Monoclinic CdGa4Se7 from first principles

This crystal was modelled from CdGa4O7 (C2/c; itself a constructed crystal) by replacing O by Se.

VASP relaxed the cell in r2SCAN, with PBE PAW potentials (Ga_d, Se, Cd), a 520 eV cutoff, Gaussian smearing of 0.02 eV. That geometry also served for the hybrid HSE06 (VASP). A copy was also relaxed with PBEsol (VASP) and the machine-learned potential MACE-MPA-0.

Computing times, on virtual CPUs of a shared Intel Xeon server
Method | k-points | One run
r2SCAN (VASP) | 2×2×3 | 4.4 min on 6 CPUs
PBEsol (VASP) | 2×2×3 | 7.9 min on 2 CPUs
mBJ (VASP) | 2×2×3 | 6.9 min on 4 CPUs
TM (VASP) | 2×2×3 | 35 min on 4 CPUs
B3PW91 (VASP) | 1×1×2 | 3.4 min on 8 CPUs
HSE06 (VASP) | 1×1×2 | 2.7 min on 8 CPUs
MACE-MPA-0 | n/a | under 1 s on 1 CPU
One run is the wall time to compute the 24-atom cell from scratch, at fixed geometry with those k-points, plus any analysis of its bands, orbitals and charges, which differs between methods.

A machine-learned potential finds that this structure, once disturbed, distorts and gains at least 12 meV per atom.

data_CdGa4Se7
_symmetry_space_group_name_H-M 'C2/c'
_symmetry_Int_Tables_number 15
_cell_length_a 16.588
_cell_length_b 11.268
_cell_length_c 6.98
_cell_angle_alpha 90
_cell_angle_beta 101.67
_cell_angle_gamma 90
loop_
_atom_site_label
_atom_site_fract_x
_atom_site_fract_y
_atom_site_fract_z
Se1 0 0.5445 0.25
Se2 0.126 0.0977 0.6499
Se3 0.1141 0.2466 0.1118
Se4 0.3097 0.0936 0.3909
Ga1 0.1258 0.4355 0.2671
Ga2 0.1574 0.0844 0.3281
Cd1 0 0.2157 0.75

Cd has 5 Se at 2.69 to 2.85 Å; Ga has 4 Se at 2.38 to 2.48 Å.

Band gap (eV): r2SCAN gives 0.46, HSE06 gives 1.01, PBEsol gives 0.14
Formation energy (eV/atom): r2SCAN gives −0.640, PBEsol gives −0.486, MACE-MPA-0 gives −0.546
Volume per atom (Å³): r2SCAN gives 26.62, PBEsol gives 26.02, MACE-MPA-0 gives 27.62
Harmonic-mean electron mass (m_e): r2SCAN gives 0.112

In r2SCAN the valence edge is mainly Se p. The hybrid B3PW91 in the program VASP disagrees on the band gap, giving 1.28 eV.

At 0 K, MACE-MPA-0 finds a vibration that is very soft or unstable.